Relaxed structures: Pnma LaLuO3(100) on R32 Ga7Te10(01-12)

3 cells of LaLuO3(100) on 1 of Ga7Te10(01-12), with [01-1] along [01-1-1]; the film is strained by +1.8% and +0.4% in the plane and −0.9% along its normal. The learned potential PET-MAD placed the film on the substrate, for up to three pairs of terminations. DFT then relaxed up to 6 Å on each side of the interface, with the rest of the substrate held and the rest of the film rigid, and the same atoms of each slab alone.

The interface (56 Ga, 42 La, 42 Lu, 126 O and 80 Te atoms), relaxed in r2SCAN+rVV10:
346
Lattice="10.2237 0 0 0 14.3833 0 0 0 64" pbc="T T F"
Te 0.302 5.993 7.184
Te 7.864 12.611 8.015
Ga 4.647 3.674 8.079
Ga 9.065 10.288 8.295
Te 8.714 2.454 8.425
Te 7.324 8.446 8.407
Te 1.292 10.125 8.681
Te 4.728 0.679 8.786
Ga 9.472 0.109 8.869
Ga 1.19 7.513 8.937
Te 3.774 7.214 9.524
Te 2.015 3.575 9.655
Ga 6.684 1.876 10.002
Te 4.523 11.44 10.155
Te 1.132 13.74 10.462
Ga 2.994 1.349 10.645
Ga 6.935 12.198 10.557
Te 6.25 4.316 10.829
Ga 8.119 8.37 10.868
Ga 3.726 4.992 10.997
Te 10.017 6.6 11.13
Ga 4.259 9.128 11.284
Te 8.829 10.8 11.809
Te 7.218 0.077 11.933
Ga 9.834 0.29 12.474
Te 9.843 2.925 12.524
Te 6.194 7.913 12.641
Te 2.182 9.566 12.918
Te 3.702 1.228 13.149
Ga 1.039 7.192 13.386
Te 3.054 5.436 13.544
Ga 1.985 3.023 13.777
Ga 7.157 10.139 13.768
Te 5.43 11.927 14.39
Te 0.318 13.109 14.39
Ga 8.876 3.023 15.002
Ga 3.703 10.139 15.012
Te 7.806 5.436 15.235
Ga 9.821 7.192 15.393
Te 7.158 1.228 15.631
Te 8.678 9.566 15.861
Te 4.666 7.913 16.139
Ga 1.062 0.242 16.342
Te 1.009 2.889 16.259
Te 3.673 0 16.837
Te 2.024 10.773 16.988
Te 4.481 4.233 17.379
Ga 6.587 9.157 17.473
Te 0.924 6.572 17.635
Ga 6.927 4.984 17.717
Ga 2.798 8.413 17.98
Ga 7.956 1.222 18.066
Ga 3.827 12.176 18.328
Te 9.83 13.764 18.411
Ga 4.167 1.965 18.573
Te 6.273 11.425 18.666
Te 8.73 3.581 19.058
Te 7.081 7.192 19.209
Ga 9.692 7.434 19.703
Te 9.745 10.081 19.787
Te 6.088 0.721 19.906
Te 2.076 2.375 20.184
Te 3.596 8.42 20.415
Ga 0.933 0 20.652
Te 2.948 12.628 20.81
Ga 7.051 2.947 21.034
Ga 1.878 10.214 21.043
Te 5.324 4.735 21.656
Te 0.212 5.918 21.656
Ga 3.597 2.947 22.278
Ga 8.77 10.214 22.268
Te 7.7 12.628 22.501
Ga 9.715 0 22.659
Te 7.052 8.42 22.897
Te 8.572 2.375 23.127
Te 4.56 0.721 23.405
Te 0.903 10.081 23.525
Ga 0.956 7.434 23.608
Te 3.567 7.192 24.102
Te 1.918 3.581 24.253
Te 4.375 11.425 24.645
Ga 6.481 1.965 24.739
Te 0.818 13.764 24.901
Ga 6.821 12.176 24.983
Ga 2.692 1.222 25.245
Ga 7.85 8.413 25.332
Ga 3.721 4.984 25.594
Te 9.724 6.572 25.677
Ga 4.061 9.157 25.838
Te 6.167 4.233 25.932
Te 8.624 10.773 26.324
Te 6.975 0 26.475
Ga 9.586 0.242 26.969
Te 9.639 2.889 27.052
Te 5.982 7.913 27.172
Te 1.97 9.566 27.45
Te 3.49 1.228 27.681
Ga 0.827 7.192 27.918
Te 2.842 5.436 28.076
Ga 1.772 3.023 28.309
Ga 6.945 10.139 28.299
Te 5.218 11.927 28.922
Te 0.106 13.109 28.922
Ga 8.664 3.023 29.534
Ga 3.491 10.139 29.543
Te 7.594 5.436 29.767
Ga 9.609 7.192 29.925
Te 6.946 1.228 30.162
Te 8.466 9.566 30.393
Te 4.36 7.904 30.741
Te 0.807 2.934 30.776
Ga 0.891 0.278 30.87
Te 3.5 0.113 31.305
Te 1.727 10.822 31.415
Te 4.445 4.023 31.968
Ga 6.336 9.138 31.968
Te 0.706 6.652 32.265
Ga 6.863 4.855 32.351
Ga 7.818 1.124 32.569
Ga 2.534 8.597 32.587
Ga 3.584 12.227 32.64
Te 9.745 13.806 32.934
Te 5.945 11.354 33.197
Ga 3.969 1.838 33.352
Te 8.73 3.421 33.597
Ga 9.236 8.074 33.581
Te 6.826 7.172 33.748
Te 5.997 0.428 34.35
Te 9.21 10.393 34.454
Te 2.686 12.823 35.018
Te 2.881 8.601 35.138
Te 2.231 2.393 35.209
Ga 0.594 0.188 35.379
Ga 7 2.537 35.546
Ga 1.304 10.687 35.563
Te 5.569 4.632 35.78
O 7.639 1.926 37.158
O 0.879 11.176 37.296
O 1.105 4.343 37.536
O 7.916 9.044 37.495
O 4.676 13.932 37.577
O 4.226 6.543 37.681
O 8.001 12.397 38.002
La 10.069 2.425 38.089
La 6.525 7.185 38.108
O 1.129 7.623 38.223
Lu 3.379 1.033 38.328
Lu 6.801 10.623 38.343
La 3.32 12.001 38.274
Lu 10.065 12.954 38.29
La 3.247 4.595 38.386
Lu 10.172 5.852 38.435
Lu 3.196 8.189 38.422
O 4.637 2.713 38.462
Lu 6.64 3.462 38.453
O 5.214 9.125 38.52
O 1.868 13.782 38.547
La 6.71 14.254 38.501
O 8.695 4.228 38.624
La 9.928 9.384 38.581
O 9.4 0.381 39.34
O 1.787 2.189 39.45
O 8.619 7.048 39.467
O 2.674 10.06 39.491
O 5.315 11.831 39.49
O 6.146 5.223 39.561
O 0.077 11.865 40.05
O 6.94 2.251 40.119
O 7.71 10.073 40.126
O 4.117 0.445 40.221
O 0.761 5.294 40.237
O 3.521 7.329 40.291
O 3.577 4.226 40.914
O 7.035 13.746 40.938
La 1.516 0.016 40.952
La 8.297 4.805 41.023
O 0.188 8.968 40.991
La 4.853 9.587 40.988
Lu 8.357 1.093 41.239
Lu 1.529 3.524 41.233
Lu 4.921 5.93 41.237
Lu 1.518 10.696 41.235
Lu 8.328 8.299 41.263
Lu 4.962 13.116 41.272
O 2.856 12.439 41.401
La 4.926 2.294 41.454
O 9.67 2.832 41.468
O 6.244 7.683 41.467
La 8.4 11.861 41.54
La 1.566 7.078 41.563
O 2.132 1.807 42.431
O 9.793 14.323 42.4
O 6.359 4.813 42.458
O 8.912 6.6 42.469
O 2.95 9.614 42.466
O 5.516 11.391 42.462
O 7.222 1.757 43.026
O 1.279 4.778 43.027
O 3.814 6.552 43.026
O 8.095 9.572 43.027
O 0.406 11.346 43.026
O 4.687 14.367 43.027
La 10.1 2.257 43.932
O 4.538 2.889 43.922
La 6.692 7.051 43.932
O 1.13 7.684 43.922
La 3.284 11.846 43.932
O 7.946 12.478 43.922
Lu 3.234 1.12 44.202
Lu 6.644 3.518 44.202
Lu 10.05 5.915 44.202
Lu 3.236 8.313 44.202
Lu 6.642 10.709 44.202
Lu 10.052 13.107 44.202
O 8.746 4.148 44.477
La 3.185 4.78 44.468
O 5.338 8.942 44.477
La 10 9.574 44.468
O 1.93 13.737 44.477
La 6.593 14.368 44.468
O 9.476 0.485 45.377
O 1.783 2.257 45.374
O 6.068 5.28 45.377
O 8.599 7.052 45.374
O 2.66 10.074 45.377
O 5.191 11.846 45.374
O 4.359 0.484 45.977
O 6.892 2.256 45.979
O 0.951 5.279 45.977
O 3.485 7.05 45.979
O 7.766 10.073 45.977
O 0.077 11.845 45.979
O 3.634 4.15 46.874
La 8.296 4.782 46.887
O 0.226 8.945 46.874
La 4.888 9.576 46.887
O 7.042 13.739 46.874
La 1.48 14.371 46.887
Lu 8.347 1.123 47.151
Lu 1.531 3.518 47.151
Lu 4.939 5.917 47.151
Lu 8.347 8.312 47.151
Lu 1.531 10.711 47.151
Lu 4.939 13.106 47.151
La 4.989 2.255 47.419
O 9.65 2.89 47.43
La 1.581 7.049 47.419
O 6.242 7.685 47.43
La 8.397 11.844 47.419
O 2.834 12.479 47.43
O 2.108 1.758 48.33
O 6.393 4.78 48.327
O 8.923 6.552 48.33
O 2.985 9.574 48.327
O 5.516 11.346 48.33
O 9.8 14.368 48.327
O 7.222 1.757 48.928
O 1.279 4.778 48.929
O 3.814 6.552 48.928
O 8.095 9.572 48.929
O 0.406 11.346 48.928
O 4.687 14.367 48.929
La 10.1 2.257 49.835
O 4.538 2.889 49.825
La 6.692 7.051 49.835
O 1.13 7.684 49.825
La 3.284 11.846 49.835
O 7.946 12.478 49.825
Lu 3.234 1.12 50.105
Lu 6.644 3.518 50.105
Lu 10.05 5.915 50.105
Lu 3.236 8.313 50.105
Lu 6.642 10.709 50.105
Lu 10.052 13.107 50.105
O 8.746 4.148 50.38
La 3.185 4.78 50.37
O 5.338 8.942 50.38
La 10 9.574 50.37
O 1.93 13.737 50.38
La 6.593 14.368 50.37
O 9.476 0.485 51.28
O 1.783 2.257 51.276
O 6.068 5.28 51.28
O 8.599 7.052 51.276
O 2.66 10.074 51.28
O 5.191 11.846 51.276
O 4.359 0.484 51.88
O 6.892 2.256 51.882
O 0.951 5.279 51.88
O 3.485 7.05 51.882
O 7.766 10.073 51.88
O 0.077 11.845 51.882
La 8.304 4.779 52.749
La 4.896 9.574 52.749
La 1.488 14.368 52.749
O 3.624 4.176 52.861
O 0.216 8.97 52.861
O 7.032 13.764 52.861
Lu 8.343 1.15 53.089
Lu 1.516 3.539 53.088
Lu 4.935 5.944 53.089
Lu 8.331 8.333 53.088
Lu 1.527 10.739 53.089
Lu 4.923 13.128 53.088
La 5.022 2.224 53.385
O 9.653 2.894 53.383
La 1.614 7.018 53.385
O 6.245 7.689 53.383
La 8.43 11.812 53.385
O 2.837 12.483 53.383
O 6.401 4.686 54.144
O 2.993 9.48 54.144
O 9.809 14.274 54.144
O 2.201 1.742 54.154
O 9.017 6.537 54.154
O 5.609 11.331 54.154
O 4.659 0.075 54.843
O 7.171 1.842 54.839
O 1.251 4.869 54.843
O 3.764 6.637 54.839
O 8.067 9.664 54.843
O 0.356 11.431 54.839
O 4.62 2.786 55.797
O 1.212 7.58 55.797
O 8.028 12.374 55.797
La 10.026 2.382 55.884
La 6.618 7.176 55.884
La 3.211 11.97 55.884
Lu 3.059 1.21 55.969
Lu 6.63 3.72 55.97
Lu 9.875 6.005 55.969
Lu 3.222 8.514 55.97
Lu 6.467 10.799 55.969
Lu 10.038 13.309 55.97
La 3.3 4.646 56.172
La 10.116 9.441 56.172
La 6.708 14.235 56.172
O 8.708 4.22 56.308
O 5.3 9.014 56.308
O 1.893 13.809 56.308
O 8.943 0.547 56.84
O 1.904 2.788 56.844
O 5.535 5.342 56.84
O 8.72 7.582 56.844
O 2.127 10.136 56.84
O 5.312 12.376 56.844

The strained slab of Pnma LaLuO3(100) alone (42 La, 42 Lu and 126 O atoms), relaxed in r2SCAN+rVV10:
210
Lattice="10.2237 0 0 0 14.3833 0 0 0 33.6" pbc="T T F"
O 7.727 1.732 7.148
O 1.136 4.29 7.147
O 4.319 6.526 7.148
O 7.952 9.085 7.147
O 0.911 11.32 7.148
O 4.544 13.879 7.147
O 4.577 2.818 7.672
O 1.169 7.613 7.672
O 7.985 12.407 7.673
La 9.966 2.417 7.845
La 6.559 7.212 7.845
La 3.151 12.006 7.845
Lu 3.392 1.053 8.012
Lu 6.641 3.338 8.012
Lu 10.207 5.848 8.012
Lu 3.233 8.133 8.012
Lu 6.8 10.642 8.012
Lu 10.049 12.927 8.012
O 8.626 4.306 8.141
La 3.247 4.676 8.085
O 5.218 9.101 8.141
La 10.062 9.471 8.085
O 1.81 13.895 8.141
La 6.654 14.265 8.085
O 9.489 0.391 9.134
O 1.827 2.196 9.13
O 6.081 5.185 9.134
O 8.643 6.99 9.13
O 2.673 9.98 9.134
O 5.235 11.785 9.13
O 4.239 0.502 9.807
O 6.886 2.361 9.81
O 0.831 5.296 9.807
O 3.478 7.156 9.81
O 7.647 10.091 9.807
O 0.07 11.95 9.81
La 1.437 0.038 10.595
O 3.608 4.173 10.58
La 8.252 4.833 10.595
O 0.2 8.967 10.58
La 4.844 9.627 10.595
O 7.016 13.762 10.58
Lu 8.326 1.109 10.873
Lu 1.535 3.524 10.871
Lu 4.918 5.904 10.873
Lu 8.35 8.319 10.871
Lu 1.51 10.698 10.873
Lu 4.942 13.113 10.871
O 9.649 2.871 11.021
O 6.242 7.665 11.021
O 2.834 12.46 11.021
La 4.955 2.288 11.19
La 1.547 7.082 11.19
La 8.363 11.877 11.19
O 9.763 0.018 12.097
O 2.09 1.814 12.099
O 6.355 4.812 12.097
O 8.906 6.608 12.099
O 2.947 9.607 12.097
O 5.498 11.403 12.099
O 7.211 1.763 12.664
O 1.268 4.784 12.665
O 3.803 6.558 12.664
O 8.084 9.578 12.665
O 0.395 11.352 12.664
O 4.676 14.373 12.665
La 10.089 2.263 13.571
O 4.527 2.895 13.561
La 6.681 7.057 13.571
O 1.119 7.69 13.561
La 3.273 11.852 13.571
O 7.935 12.484 13.561
Lu 3.223 1.126 13.841
Lu 6.633 3.524 13.841
Lu 10.039 5.921 13.841
Lu 3.225 8.319 13.841
Lu 6.631 10.715 13.841
Lu 10.041 13.113 13.841
O 8.735 4.154 14.116
La 3.174 4.786 14.106
O 5.327 8.948 14.116
La 9.989 9.58 14.106
O 1.919 13.743 14.116
La 6.582 14.374 14.106
O 9.465 0.491 15.016
O 1.772 2.264 15.013
O 6.057 5.286 15.016
O 8.588 7.058 15.013
O 2.649 10.08 15.016
O 5.18 11.852 15.013
O 4.348 0.49 15.616
O 6.882 2.262 15.618
O 0.94 5.285 15.616
O 3.474 7.056 15.618
O 7.755 10.079 15.616
O 0.066 11.851 15.618
O 3.623 4.156 16.512
La 8.285 4.788 16.526
O 0.215 8.951 16.512
La 4.877 9.582 16.526
O 7.031 13.745 16.512
La 1.469 14.377 16.526
Lu 8.336 1.129 16.79
Lu 1.52 3.523 16.79
Lu 4.928 5.923 16.79
Lu 8.336 8.318 16.79
Lu 1.52 10.717 16.79
Lu 4.928 13.112 16.79
La 4.978 2.261 17.058
O 9.639 2.897 17.069
La 1.57 7.055 17.058
O 6.231 7.691 17.069
La 8.386 11.85 17.058
O 2.823 12.485 17.069
O 2.097 1.764 17.969
O 6.382 4.786 17.966
O 8.912 6.558 17.969
O 2.974 9.58 17.966
O 5.505 11.352 17.969
O 9.79 14.374 17.966
O 7.211 1.763 18.567
O 1.268 4.784 18.568
O 3.803 6.558 18.567
O 8.084 9.578 18.568
O 0.395 11.352 18.567
O 4.676 14.373 18.568
La 10.089 2.263 19.474
O 4.527 2.895 19.464
La 6.681 7.057 19.474
O 1.119 7.69 19.464
La 3.273 11.852 19.474
O 7.935 12.484 19.464
Lu 3.223 1.126 19.743
Lu 6.633 3.524 19.744
Lu 10.039 5.921 19.743
Lu 3.225 8.319 19.744
Lu 6.631 10.715 19.743
Lu 10.041 13.113 19.744
O 8.735 4.154 20.019
La 3.174 4.786 20.009
O 5.327 8.948 20.019
La 9.989 9.58 20.009
O 1.919 13.743 20.019
La 6.582 14.374 20.009
O 9.465 0.491 20.919
O 1.772 2.264 20.915
O 6.057 5.286 20.919
O 8.588 7.058 20.915
O 2.649 10.08 20.919
O 5.18 11.852 20.915
O 4.348 0.49 21.519
O 6.882 2.262 21.521
O 0.94 5.285 21.519
O 3.474 7.056 21.521
O 7.755 10.079 21.519
O 0.066 11.851 21.521
La 8.293 4.785 22.388
La 4.885 9.58 22.388
La 1.478 14.374 22.388
O 3.613 4.182 22.5
O 0.206 8.976 22.5
O 7.021 13.77 22.5
Lu 8.332 1.156 22.728
Lu 1.505 3.545 22.727
Lu 4.924 5.95 22.728
Lu 8.32 8.339 22.727
Lu 1.516 10.745 22.728
Lu 4.913 13.134 22.727
La 5.011 2.229 23.024
O 9.642 2.9 23.022
La 1.603 7.024 23.024
O 6.234 7.695 23.022
La 8.419 11.818 23.024
O 2.827 12.489 23.022
O 2.19 1.748 23.793
O 6.39 4.692 23.783
O 9.006 6.543 23.793
O 2.983 9.486 23.783
O 5.598 11.337 23.793
O 9.798 14.28 23.783
O 4.648 0.081 24.482
O 7.161 1.848 24.478
O 1.24 4.875 24.482
O 3.753 6.643 24.478
O 8.056 9.669 24.482
O 0.345 11.437 24.478
O 4.609 2.792 25.436
O 1.201 7.586 25.436
O 8.017 12.38 25.436
La 10.015 2.388 25.523
La 6.608 7.182 25.523
La 3.2 11.976 25.523
Lu 3.048 1.216 25.608
Lu 6.619 3.726 25.609
Lu 9.864 6.011 25.608
Lu 3.211 8.52 25.609
Lu 6.456 10.805 25.608
Lu 10.027 13.315 25.609
La 3.289 4.652 25.811
La 10.105 9.447 25.811
La 6.697 14.241 25.811
O 8.697 4.226 25.947
O 5.29 9.02 25.947
O 1.882 13.815 25.947
O 8.932 0.553 26.479
O 1.893 2.793 26.483
O 5.524 5.348 26.479
O 8.709 7.588 26.483
O 2.116 10.142 26.479
O 5.301 12.382 26.483
